Relaxed point defects in CaAl2O4 (P21/c)

Each is one defect in a periodic cell, named by the atoms that it adds and removes. Nearby atoms may have rearranged, and its site needn't be the most stable one. Unless it was free, the lattice is the bulk crystal's, which may come from another functional.

One O vacancy (Al64Ca32O127), relaxed in r2SCAN:
223
Lattice="-7.0627 8.6045 -10.2213 -7.0627 -8.6045 -10.2213 -15.8748 0 0.0304" pbc="T T T"
Al -24.573 -0.835 -19.298
Al -16.632 -0.833 -19.297
Al -27.781 -0.937 -19.236
Al -19.846 -0.922 -19.222
O -16.558 0.654 -18.354
O -24.5 0.652 -18.348
O -27.484 -0.574 -17.536
O -19.55 -0.565 -17.523
O -12.593 2.091 -17.465
O -20.495 2.108 -17.431
O -14.256 -0.147 -17.064
O -22.191 -0.115 -17.043
Ca -26.065 -2.227 -16.803
Ca -18.129 -2.232 -16.821
Al -23.803 0.5 -16.723
Al -15.861 0.481 -16.733
Al -12.671 0.499 -16.683
Ca -22.388 -2.454 -16.626
Ca -14.455 -2.475 -16.632
Al -20.603 0.52 -16.649
O -23.63 2.117 -16.064
O -15.697 2.088 -16.062
O -26.339 2.861 -15.98
O -18.388 2.957 -15.947
O -24.168 -3.737 -15.71
O -16.24 -3.745 -15.726
O -24.625 -0.653 -15.689
O -16.69 -0.667 -15.703
O -12.455 0.66 -14.952
O -20.386 0.674 -14.919
O -20.841 3.743 -14.912
O -12.852 3.748 -14.924
O -18.68 -2.953 -14.687
O -10.74 -2.945 -14.699
O -21.365 -2.086 -14.563
O -13.435 -2.087 -14.571
Al -25.008 -3.463 -14.182
Al -17.075 -3.467 -14.197
Al -25.236 5.11 -14.183
Al -17.074 5.136 -14.194
Al -12.122 5.22 -14.179
Al -20.278 -3.379 -14.125
Al -12.339 -3.371 -14.135
Al -20.275 5.228 -14.12
Al -24.406 -0.514 -13.955
Al -16.472 -0.509 -13.972
Ca -22.629 2.473 -13.981
Ca -14.657 2.488 -14.012
Al -21.207 -0.48 -13.889
Al -13.276 -0.479 -13.905
Ca -18.942 2.231 -13.813
Ca -11.004 2.196 -13.847
O -22.821 0.132 -13.568
O -14.887 0.137 -13.581
O -16.999 -4.953 -13.25
O -24.933 -4.946 -13.231
O -24.502 -2.107 -13.181
O -16.573 -2.104 -13.199
O -24.946 3.621 -13.243
O -17.002 3.653 -13.242
O -9.597 0.547 -13.096
O -17.538 0.562 -13.092
O -19.975 -3.743 -12.427
O -12.034 -3.74 -12.438
O -19.971 4.86 -12.424
O -12.022 4.883 -12.434
O -20.943 -6.415 -12.323
O -13 -6.404 -12.327
O -20.51 -0.65 -12.267
O -12.571 -0.642 -12.285
O -20.937 2.196 -12.318
O -12.989 2.202 -12.337
O -22.62 -4.175 -11.932
O -14.684 -4.17 -11.949
O -22.627 4.423 -11.949
O -14.684 4.431 -11.942
Ca -18.567 -2.076 -11.706
Ca -10.624 -2.069 -11.711
Al -8.372 3.816 -11.658
Ca -18.564 6.53 -11.701
Ca -10.648 6.536 -11.655
Al -16.297 -4.784 -11.632
Al -13.099 -4.81 -11.553
Al -8.36 -4.782 -11.64
Al -16.298 3.823 -11.623
Al -13.088 3.801 -11.568
Al -21.034 -4.82 -11.548
Ca -22.826 -1.843 -11.504
Ca -14.888 -1.838 -11.525
Al -21.04 3.79 -11.546
Ca -22.877 6.741 -11.521
Ca -14.879 6.767 -11.52
Al -17.229 0.931 -11.398
Al -9.292 0.929 -11.403
Al -20.433 0.837 -11.32
Al -12.495 0.842 -11.333
O -8.204 -6.389 -10.972
O -16.141 2.217 -10.951
O -8.201 2.217 -10.965
O -16.136 -6.386 -10.949
O -18.828 -7.258 -10.843
O -10.892 -7.244 -10.829
O -10.89 1.349 -10.836
O -18.827 1.352 -10.832
O -17.118 -3.634 -10.595
O -9.173 -3.631 -10.597
O -16.669 -0.558 -10.61
O -8.729 -0.561 -10.615
O -17.123 4.97 -10.587
O -9.165 4.974 -10.604
O -16.669 8.045 -10.604
O -8.749 8.045 -10.616
O -21.271 -8.045 -9.793
O -13.336 -8.04 -9.797
O -20.818 -4.978 -9.817
O -12.888 -4.966 -9.82
O -21.271 0.559 -9.793
O -13.332 0.561 -9.805
O -20.83 3.632 -9.813
O -12.878 3.638 -9.831
O -19.112 -1.361 -9.562
O -11.173 -1.357 -9.569
O -19.115 7.251 -9.571
O -13.865 -2.215 -9.465
O -21.81 6.382 -9.463
O -13.865 6.392 -9.453
O -11.18 7.254 -9.54
O -21.795 -2.222 -9.444
Al -17.506 -0.833 -9.086
Al -9.565 -0.84 -9.087
Al -20.712 -0.928 -9.006
Al -12.776 -0.93 -9.016
Ca -15.114 -6.762 -8.883
Ca -7.187 -6.774 -8.913
Al -16.908 -3.795 -8.866
Al -8.956 -3.788 -8.864
Ca -15.117 1.842 -8.896
Ca -7.175 1.839 -8.905
Al -16.905 4.817 -8.856
Al -8.964 4.809 -8.87
Al -21.632 -3.83 -8.778
Al -13.709 -3.817 -8.782
Al -21.645 4.783 -8.773
Al -13.702 4.782 -8.79
Ca -19.387 -6.542 -8.699
Ca -11.439 -6.523 -8.702
Ca -19.376 2.081 -8.703
Ca -11.444 2.069 -8.706
O -15.324 -4.428 -8.457
O -7.371 -4.434 -8.474
O -15.318 4.174 -8.468
O -7.38 4.169 -8.469
O -17.005 -2.199 -8.09
O -9.053 -2.196 -8.087
O -17.435 0.65 -8.135
O -9.49 0.646 -8.139
O -17.008 6.409 -8.079
O -9.061 6.402 -8.093
O -17.98 -4.861 -7.988
O -10.021 -4.86 -7.983
O -17.965 3.74 -7.974
O -10.028 3.733 -7.991
O -20.409 -0.57 -7.308
O -12.484 -0.565 -7.315
O -13.008 -3.651 -7.164
O -5.036 -3.677 -7.191
O -13.451 2.094 -7.21
O -5.486 2.101 -7.234
O -13.007 4.94 -7.167
O -5.066 4.95 -7.185
O -15.142 -0.151 -6.809
O -7.174 -0.13 -6.832
Ca -18.98 -2.244 -6.666
Ca -11.06 -2.229 -6.6
Al -16.755 0.477 -6.506
Al -8.791 0.475 -6.518
Ca -15.373 -2.48 -6.369
Ca -7.359 -2.467 -6.396
Al -13.554 0.5 -6.432
Al -5.584 0.511 -6.448
Al -17.697 -5.233 -6.287
Al -9.723 -5.229 -6.285
Al -17.664 3.377 -6.276
Al -9.733 3.368 -6.29
Al -4.998 -5.169 -6.243
Al -12.932 -5.135 -6.214
Al -12.94 3.455 -6.216
Al -4.992 3.464 -6.233
O -16.581 2.082 -5.835
O -8.641 2.081 -5.846
O -11.333 2.936 -5.733
O -19.261 2.96 -5.711
O -17.271 -3.701 -5.497
O -9.161 -3.742 -5.494
O -17.608 -0.664 -5.483
O -9.613 -0.678 -5.486
O -13.35 0.661 -4.698
O -5.361 0.693 -4.718
O -13.776 3.735 -4.688
O -5.835 3.746 -4.707
O -11.615 -2.944 -4.459
O -6.154 -2.081 -4.425
O -14.312 -2.1 -4.339
Al -9.39 -0.523 -3.756
Ca -15.56 2.443 -3.773
Ca -7.602 2.439 -3.793
Al -17.396 -0.526 -3.746
Al -14.165 -0.495 -3.664
Al -6.144 -0.494 -3.691
Ca -11.878 2.217 -3.596
Ca -3.941 2.255 -3.607
O -7.782 0.074 -3.393
O -15.792 0.08 -3.347
O -17.581 -2.122 -2.992
O -9.497 -2.113 -2.977
O -10.434 0.568 -2.875
O -2.542 0.582 -2.887
O -13.452 -0.652 -2.05
O -5.496 -0.642 -2.047
Al -10.161 0.93 -1.171
Al -2.239 0.932 -1.188
Al -13.375 0.832 -1.101
Al -5.432 0.845 -1.102

One O vacancy (Al64Ca32O127, charge +1, atomic moments summing to 0.4 μB), relaxed in r2SCAN:
223
Lattice="-7.0627 8.6045 -10.2213 -7.0627 -8.6045 -10.2213 -15.8748 0 0.0304" pbc="T T T"
Al -24.588 -0.826 -19.293
Al -16.631 -0.827 -19.292
Al -27.784 -0.935 -19.233
Al -19.854 -0.923 -19.209
O -16.547 0.663 -18.36
O -24.523 0.666 -18.347
O -27.476 -0.58 -17.534
O -19.566 -0.565 -17.511
O -12.526 2.09 -17.453
O -20.499 2.111 -17.431
O -14.246 -0.126 -17.065
O -22.208 -0.093 -17.041
Ca -26.066 -2.236 -16.8
Ca -18.132 -2.23 -16.817
Al -23.826 0.504 -16.723
Al -15.857 0.486 -16.735
Al -12.654 0.494 -16.678
Ca -14.458 -2.47 -16.629
Ca -22.387 -2.446 -16.623
Al -20.615 0.527 -16.643
O -15.696 2.092 -16.062
O -23.687 2.12 -16.049
O -18.385 2.966 -15.942
O -26.359 3.051 -15.848
O -24.166 -3.731 -15.712
O -16.248 -3.744 -15.725
O -16.682 -0.667 -15.709
O -24.641 -0.646 -15.685
O -20.41 0.691 -14.91
O -12.437 0.657 -14.946
O -20.842 3.743 -14.916
O -12.951 3.739 -14.944
O -18.687 -2.952 -14.688
O -10.739 -2.947 -14.693
O -21.365 -2.085 -14.562
O -13.431 -2.089 -14.573
Al -25.005 -3.465 -14.182
Al -17.083 -3.467 -14.197
Al -25.047 5.068 -14.155
Al -17.075 5.148 -14.202
Al -20.282 -3.381 -14.122
Al -12.339 -3.373 -14.136
Al -20.28 5.23 -14.125
Al -12.389 5.166 -14.118
Al -24.409 -0.52 -13.952
Al -16.474 -0.516 -13.977
Ca -22.582 2.418 -13.996
Ca -14.732 2.435 -13.977
Al -21.203 -0.487 -13.88
Al -13.266 -0.486 -13.905
Ca -18.939 2.243 -13.811
Ca -11.014 2.163 -13.808
O -22.821 0.118 -13.561
O -14.882 0.117 -13.58
O -17.006 -4.956 -13.252
O -16.975 3.664 -13.251
O -24.928 -4.949 -13.231
O -24.505 -2.11 -13.178
O -16.585 -2.105 -13.196
O -24.941 3.614 -13.215
O -17.519 0.586 -13.108
O -9.588 0.551 -13.091
O -11.968 4.832 -12.469
O -12.035 -3.758 -12.441
O -19.978 -3.747 -12.424
O -19.977 4.866 -12.429
O -20.967 -6.414 -12.319
O -13.012 -6.418 -12.329
O -20.501 -0.645 -12.26
O -12.565 -0.645 -12.285
O -20.939 2.206 -12.315
O -12.996 2.195 -12.335
O -14.69 -4.174 -11.952
O -22.64 4.446 -11.962
O -14.642 4.459 -11.981
O -22.626 -4.167 -11.922
Ca -18.576 -2.078 -11.698
Ca -10.628 -2.083 -11.709
Ca -18.572 6.536 -11.706
Al -16.306 -4.781 -11.635
Al -13.108 -4.82 -11.557
Al -8.363 -4.783 -11.638
Al -21.049 3.803 -11.551
Al -16.266 3.848 -11.636
Al -13.077 3.783 -11.557
Al -8.358 3.805 -11.62
Ca -10.659 6.54 -11.612
Al -21.044 -4.817 -11.545
Ca -22.832 -1.841 -11.503
Ca -14.889 -1.84 -11.534
Ca -22.865 6.775 -11.502
Ca -14.925 6.798 -11.477
Al -17.218 0.947 -11.41
Al -9.292 0.921 -11.394
Al -20.426 0.847 -11.32
Al -12.497 0.833 -11.325
O -8.206 -6.39 -10.96
O -16.115 2.233 -10.98
O -8.195 2.204 -10.954
O -18.845 -7.252 -10.866
O -16.152 -6.38 -10.945
O -10.903 -7.251 -10.82
O -18.817 1.359 -10.837
O -10.892 1.362 -10.846
O -17.128 -3.636 -10.593
O -9.182 -3.638 -10.595
O -8.741 -0.57 -10.612
O -16.667 -0.548 -10.625
O -17.079 5.001 -10.599
O -9.178 4.969 -10.6
O -8.773 8.034 -10.631
O -16.683 8.064 -10.596
O -13.349 -8.054 -9.801
O -21.275 -8.041 -9.79
O -20.824 -4.964 -9.81
O -12.906 -4.98 -9.823
O -21.258 0.573 -9.79
O -13.341 0.561 -9.802
O -20.835 3.645 -9.821
O -12.856 3.656 -9.831
O -11.19 -1.355 -9.569
O -19.122 7.252 -9.577
O -13.885 -2.22 -9.455
O -19.108 -1.376 -9.527
O -21.819 6.391 -9.467
O -13.865 6.39 -9.452
O -11.184 7.253 -9.517
O -21.805 -2.206 -9.435
Al -17.493 -0.824 -9.1
Al -9.582 -0.841 -9.087
Al -20.716 -0.916 -9.004
Al -12.792 -0.933 -9.011
Ca -15.113 -6.771 -8.894
Ca -7.181 -6.761 -8.901
Al -16.912 -3.793 -8.866
Al -8.966 -3.791 -8.865
Ca -15.133 1.842 -8.892
Ca -7.176 1.836 -8.889
Al -16.895 4.828 -8.861
Al -8.97 4.812 -8.861
Al -21.641 -3.814 -8.774
Al -13.72 -3.828 -8.788
Al -21.652 4.79 -8.778
Al -13.697 4.783 -8.784
Ca -19.388 -6.532 -8.748
Ca -11.442 -6.523 -8.699
Ca -19.378 2.097 -8.709
Ca -11.445 2.064 -8.696
O -7.375 -4.424 -8.457
O -15.313 4.172 -8.481
O -7.385 4.17 -8.48
O -15.337 -4.437 -8.444
O -16.986 -2.19 -8.099
O -9.069 -2.197 -8.092
O -9.505 0.645 -8.139
O -17.432 0.654 -8.143
O -17.004 6.42 -8.081
O -9.057 6.409 -8.093
O -10.026 -4.863 -7.982
O -18.017 -4.825 -7.968
O -17.956 3.749 -7.983
O -10.036 3.738 -7.988
O -20.419 -0.57 -7.3
O -12.507 -0.572 -7.308
O -13.021 -3.65 -7.167
O -5.059 -3.648 -7.174
O -13.464 2.097 -7.211
O -5.485 2.109 -7.237
O -13.009 4.944 -7.161
O -5.074 4.959 -7.191
O -15.156 -0.15 -6.801
O -7.178 -0.114 -6.84
Ca -18.96 -2.229 -6.749
Ca -11.069 -2.226 -6.603
Al -16.769 0.481 -6.508
Al -8.8 0.483 -6.521
Ca -15.299 -2.468 -6.431
Ca -7.39 -2.439 -6.443
Al -13.568 0.507 -6.429
Al -5.587 0.523 -6.449
Al -17.713 -5.208 -6.28
Al -9.72 -5.222 -6.285
Al -17.663 3.385 -6.281
Al -9.743 3.369 -6.288
Al -12.929 -5.134 -6.216
Al -5.024 -5.144 -6.24
Al -12.946 3.456 -6.214
Al -4.996 3.474 -6.24
O -16.59 2.082 -5.833
O -8.647 2.086 -5.846
O -11.341 2.927 -5.735
O -19.263 2.974 -5.719
O -17.245 -3.668 -5.505
O -9.16 -3.729 -5.501
O -17.652 -0.652 -5.494
O -9.607 -0.68 -5.489
O -13.379 0.666 -4.692
O -5.364 0.703 -4.718
O -13.78 3.733 -4.684
O -5.838 3.747 -4.712
O -11.62 -2.94 -4.463
O -6.168 -2.045 -4.433
O -14.331 -2.109 -4.349
Al -17.435 -0.492 -3.762
Al -9.395 -0.518 -3.759
Ca -15.565 2.444 -3.776
Ca -7.616 2.461 -3.798
Al -14.187 -0.504 -3.67
Al -6.154 -0.456 -3.678
Ca -11.892 2.219 -3.596
Ca -3.95 2.287 -3.606
O -7.792 0.085 -3.378
O -15.822 0.05 -3.334
O -17.682 -2.097 -3.014
O -9.499 -2.106 -2.976
O -10.446 0.568 -2.881
O -2.563 0.607 -2.884
O -13.482 -0.66 -2.051
O -5.496 -0.658 -2.045
Al -10.174 0.939 -1.18
Al -2.248 0.941 -1.183
Al -13.394 0.828 -1.11
Al -5.438 0.839 -1.1

N in place of one O atom (Al32Ca16NO63, charge +1), loosely relaxed in r2SCAN:
112
Lattice="7.9374 -8.6045 -0.0152 -7.9374 -8.6045 0.0152 -7.0627 0 -10.2213" pbc="T T T"
O -4.943 -4.964 -9.853
O -4.907 -13.539 -9.848
O -13.291 -8.044 -9.779
O -5.37 -8.027 -9.826
O -5.965 -10.785 -9.526
O -11.178 -9.995 -9.54
O -3.243 -9.986 -9.541
O -5.952 -2.217 -9.458
Al -9.567 -9.451 -9.11
Al -1.627 -9.444 -9.112
Al -12.775 -9.552 -8.99
Al -4.857 -9.528 -9.04
Ca -7.146 -15.418 -8.879
Al -8.97 -12.412 -8.877
Al -5.819 -12.4 -8.877
Ca -7.159 -6.797 -8.939
Al -8.976 -3.786 -8.861
Ca -11.398 -6.488 -8.823
Al -5.796 -3.841 -8.815
Ca -3.494 -6.513 -8.744
O -7.391 -13.107 -8.549
O -7.41 -4.479 -8.499
O -9.514 -7.952 -8.178
O -1.547 -7.952 -8.179
O -9.014 -10.802 -8.126
O -1.093 -10.794 -8.11
O -2.121 -4.826 -7.983
O -2.155 -13.389 -7.927
O -4.592 -9.175 -7.333
O -4.557 -0.641 -7.295
O -5.232 -15.107 -7.17
O -5.193 -12.193 -7.233
O -5.508 -6.493 -7.243
O -5.114 -3.664 -7.188
O 0.792 -8.626 -6.876
O -7.226 -8.658 -6.822
Ca -3.14 -10.818 -6.733
Al -0.861 -8.114 -6.552
Ca -3.115 -2.306 -6.65
Ca 0.662 -11.009 -6.475
Al -8.877 -8.147 -6.536
Ca -7.399 -11.009 -6.399
Al -5.615 -8.071 -6.446
Al 2.412 -8.093 -6.433
Al -1.726 -13.713 -6.273
Al -5.129 -13.634 -6.259
Al -1.8 -5.225 -6.294
Al -5.003 -5.145 -6.233
O -0.723 -6.521 -5.859
O -8.93 -6.58 -5.772
O -3.398 -5.654 -5.743
O -3.443 -13.603 -5.501
O -9.628 -9.344 -5.504
O -1.691 -9.292 -5.548
O -1.219 -3.739 -5.516
O -0.942 -12.393 -5.445
O -6.033 -13.506 -4.764
N -3.59 -12.212 -4.777
O -5.389 -7.9 -4.714
O 2.617 -7.931 -4.701
O -5.84 -4.885 -4.703
O -3.674 -2.978 -4.51
O -6.142 -10.675 -4.425
O 1.603 -10.689 -4.381
Al -1.9 -12.176 -3.978
Al -5.301 -12.113 -3.966
Al -2.073 -3.467 -3.995
Al -5.267 -3.391 -3.935
Al -9.414 -9.14 -3.772
Al -1.5 -9.122 -3.815
Ca -7.621 -6.203 -3.821
Ca 0.211 -6.191 -3.762
Al -6.154 -9.093 -3.688
Al 1.763 -9.093 -3.696
Ca -3.957 -6.327 -3.594
Ca -3.928 -14.936 -3.493
O -7.799 -8.561 -3.395
O 0.112 -8.562 -3.381
O -1.765 -10.709 -3.051
O -1.831 -13.644 -3.012
O -2.494 -7.98 -2.951
O -1.975 -4.949 -3.041
O -1.589 -2.113 -2.981
O -2.491 -16.62 -2.908
O -4.956 -12.403 -2.271
O -4.945 -3.779 -2.246
O 2.437 -9.257 -2.065
O -5.995 -6.415 -2.098
O 1.972 -6.412 -2.135
O -5.505 -9.27 -2.048
O 0.334 -12.708 -1.663
O 0.308 -4.141 -1.715
Ca 4.36 -10.702 -1.49
Al -1.236 -13.426 -1.359
Al 1.909 -13.413 -1.358
Ca -3.597 -10.737 -1.415
Ca 0.097 -10.401 -1.357
Al -1.304 -4.778 -1.409
Al 1.882 -4.818 -1.358
Ca 0.104 -1.817 -1.317
Al -2.229 -7.676 -1.238
Al 5.729 -7.682 -1.213
Al -5.445 -7.771 -1.119
Al 2.51 -7.762 -1.137
O -1.128 -6.402 -0.773
O -1.091 -15.039 -0.703
O -3.829 -7.235 -0.698
O 4.121 -7.215 -0.698
O -2.157 -12.294 -0.387
O -1.709 -9.178 -0.442
O 6.242 -9.189 -0.431
O -2.169 -3.672 -0.362

N in place of one O atom (Al32Ca16NO63, charge +3, atomic moments summing to 1.5 μB), loosely relaxed in r2SCAN:
112
Lattice="7.9374 -8.6045 -0.0152 -7.9374 -8.6045 0.0152 -7.0627 0 -10.2213" pbc="T T T"
O -5.389 -13.612 -9.982
O -5.482 -8.155 -9.947
O -13.372 -8.082 -9.863
O -5.093 -5.113 -9.846
O -11.199 -9.97 -9.613
O -3.225 -9.936 -9.605
O -5.926 -10.82 -9.468
O -5.963 -2.27 -9.499
Al -12.809 -9.571 -9.085
Al -9.649 -9.388 -9.052
Al -1.623 -9.386 -9.128
Ca -7.11 -15.279 -8.972
Al -4.819 -9.544 -9.032
Ca -7.132 -6.718 -8.937
Al -5.833 -12.409 -8.778
Al -8.958 -12.316 -8.817
Al -5.775 -3.871 -8.83
Al -8.991 -3.759 -8.834
Ca -3.456 -6.511 -8.739
Ca -11.404 -6.432 -8.698
O -7.406 -4.389 -8.426
O -7.419 -12.939 -8.252
O -1.59 -7.913 -8.163
O -9.098 -10.727 -8.059
O -1.13 -10.746 -8.109
O -9.624 -7.909 -8.105
O -2.13 -4.79 -8.014
O -2.109 -13.341 -7.854
O -4.642 -0.686 -7.387
O -4.533 -9.184 -7.341
O -5.465 -6.51 -7.266
O -5.414 -15.133 -7.216
O -4.964 -12.303 -7.237
O -5.077 -3.67 -7.213
O -7.212 -8.701 -6.885
Ca 0.73 -11.023 -6.757
O 0.7 -8.717 -6.847
Ca -3.068 -10.83 -6.653
Ca -3.148 -2.232 -6.63
Al -8.843 -8.123 -6.538
Al -5.61 -8.098 -6.496
Al -0.908 -8.088 -6.534
Al 2.32 -8.146 -6.538
Ca -7.417 -11.021 -6.393
Al -4.984 -5.15 -6.259
Al -1.789 -5.188 -6.317
Al -4.954 -13.745 -6.235
Al -1.717 -13.75 -6.168
O -0.724 -6.487 -5.854
O -8.681 -6.544 -5.813
O -3.383 -5.609 -5.736
O -3.349 -14.117 -5.622
O -9.599 -9.306 -5.484
O -1.775 -9.22 -5.48
O -1.259 -3.716 -5.459
O -0.909 -12.363 -5.355
O 2.631 -8.204 -4.823
O -5.454 -7.878 -4.753
O -5.799 -13.534 -4.678
O -5.836 -4.894 -4.725
O -5.717 -10.711 -4.549
O -3.789 -2.874 -4.472
O 1.252 -10.874 -4.221
Ca -7.378 -6.523 -3.974
Al -2.187 -3.451 -3.982
Al -5.314 -3.431 -3.911
Ca -4.017 -15.285 -3.756
Al -0.319 -11.765 -3.828
Al -9.354 -9.184 -3.758
Al -1.466 -9.037 -3.769
Ca 0.204 -6.052 -3.779
Al -5.275 -12.159 -3.75
Al -5.979 -9.194 -3.709
Al 1.662 -9.136 -3.735
N -3.219 -12.415 -3.608
Ca -3.922 -6.413 -3.644
O -7.668 -8.865 -3.374
O 0.127 -8.375 -3.442
O -2.282 -16.498 -2.955
O -1.318 -10.627 -2.963
O -2.167 -4.922 -3.006
O -2.632 -13.303 -2.92
O -1.699 -2.116 -2.944
O -2.544 -8.05 -2.833
O 0.08 -12.934 -2.433
O 2.757 -12.304 -2.206
O 2.425 -9.242 -2.151
O -5.984 -6.454 -2.161
O 2.021 -6.398 -2.186
O -5.288 -9.21 -2.102
O -5.148 -12.205 -2.031
O 0.229 -4.223 -1.866
Al 1.688 -13.471 -1.502
Al -1.398 -13.307 -1.469
Ca 4.301 -10.747 -1.469
Ca -3.491 -10.614 -1.465
Al -1.386 -4.764 -1.423
Al 1.789 -4.855 -1.34
Ca 0.07 -1.85 -1.327
Al 2.52 -7.758 -1.175
Al 5.748 -7.643 -1.232
Ca 0.171 -9.938 -1.076
Al -5.411 -7.755 -1.118
Al -2.289 -7.597 -1.148
O -1.172 -14.876 -0.819
O 4.125 -7.269 -0.694
O -1.142 -6.357 -0.75
O -3.864 -7.111 -0.599
O -1.953 -12.13 -0.356
O 6.304 -9.104 -0.418
O -1.735 -9.063 -0.333
O -2.165 -3.635 -0.341

N in place of one O atom (Al32Ca16NO63, charge +2, atomic moments summing to 0.7 μB), loosely relaxed in r2SCAN:
112
Lattice="7.9374 -8.6045 -0.0152 -7.9374 -8.6045 0.0152 -7.0627 0 -10.2213" pbc="T T T"
O -4.944 -4.966 -9.86
O -4.925 -13.529 -9.845
O -13.289 -8.053 -9.779
O -5.357 -8.03 -9.813
O -5.97 -10.777 -9.511
O -11.183 -9.994 -9.54
O -3.238 -10 -9.499
O -5.968 -2.227 -9.451
Al -9.576 -9.435 -9.112
Al -1.616 -9.433 -9.119
Al -12.782 -9.564 -8.99
Al -4.859 -9.527 -9.019
Ca -7.145 -15.426 -8.895
Al -8.961 -12.406 -8.868
Al -5.819 -12.387 -8.864
Ca -7.151 -6.812 -8.937
Al -8.962 -3.775 -8.871
Ca -11.402 -6.476 -8.839
Ca -3.481 -6.494 -8.757
Al -5.796 -3.852 -8.813
O -7.383 -13.106 -8.513
O -7.414 -4.491 -8.477
O -9.534 -7.933 -8.177
O -1.548 -7.944 -8.182
O -9.015 -10.788 -8.135
O -1.067 -10.781 -8.12
O -2.119 -4.816 -7.977
O -2.174 -13.354 -7.935
O -4.601 -9.193 -7.307
O -5.481 -6.49 -7.254
O -4.577 -0.674 -7.289
O -5.219 -15.126 -7.165
O -5.182 -12.183 -7.209
O -5.11 -3.669 -7.19
O 0.786 -8.619 -6.873
Ca -3.087 -10.784 -6.813
O -7.233 -8.607 -6.842
Ca -3.114 -2.324 -6.656
Al -0.866 -8.105 -6.552
Ca 0.724 -10.986 -6.518
Al -8.889 -8.123 -6.539
Ca -7.445 -10.946 -6.404
Al -5.612 -8.057 -6.443
Al 2.413 -8.113 -6.43
Al -1.67 -13.684 -6.314
Al -5.236 -13.65 -6.288
Al -1.796 -5.217 -6.289
Al -4.993 -5.146 -6.23
O -0.72 -6.516 -5.854
O -8.956 -6.557 -5.756
O -3.391 -5.643 -5.725
O -1.718 -9.284 -5.555
O -3.47 -13.485 -5.515
O -0.987 -12.315 -5.492
O -9.598 -9.35 -5.513
O -1.216 -3.729 -5.513
O -6.059 -13.531 -4.761
N -3.582 -12.363 -4.662
O 2.63 -7.953 -4.699
O -5.416 -7.88 -4.705
O -5.86 -4.89 -4.712
O -6.101 -10.672 -4.455
O -3.689 -2.979 -4.513
O 1.583 -10.701 -4.383
Al -2.087 -3.469 -3.999
Al -1.78 -12.157 -3.948
Al -5.403 -12.141 -3.93
Al -5.28 -3.4 -3.938
Al -9.407 -9.161 -3.776
Al -1.504 -9.101 -3.823
Ca -7.576 -6.275 -3.813
Al -6.135 -9.102 -3.681
Al 1.756 -9.107 -3.697
Ca 0.152 -6.211 -3.729
Ca -3.958 -6.305 -3.579
Ca -3.964 -15.025 -3.451
O -7.786 -8.609 -3.372
O 0.111 -8.563 -3.389
O -1.771 -10.688 -3.052
O -1.843 -13.633 -3.025
O -2.482 -7.954 -2.957
O -1.975 -4.948 -3.041
O -1.605 -2.122 -2.976
O -2.468 -16.621 -2.924
O -4.92 -12.445 -2.289
O -4.947 -3.796 -2.25
O 2.429 -9.27 -2.062
O -5.999 -6.428 -2.083
O 1.957 -6.429 -2.135
O -5.478 -9.287 -2.049
O 0.33 -4.135 -1.754
O 0.326 -12.703 -1.693
Ca 4.349 -10.722 -1.482
Al -1.235 -13.429 -1.361
Al 1.898 -13.417 -1.359
Ca -3.588 -10.741 -1.396
Al -1.287 -4.768 -1.419
Al 1.885 -4.837 -1.36
Ca 0.101 -10.388 -1.339
Ca 0.088 -1.81 -1.309
Al -2.221 -7.662 -1.24
Al 5.735 -7.685 -1.227
Al -5.433 -7.786 -1.115
Al 2.499 -7.776 -1.132
O -1.106 -6.393 -0.784
O -1.089 -15.042 -0.715
O -3.822 -7.226 -0.702
O 4.118 -7.216 -0.733
O -2.144 -12.299 -0.381
O -1.709 -9.165 -0.441
O 6.234 -9.187 -0.44
O -2.14 -3.658 -0.37
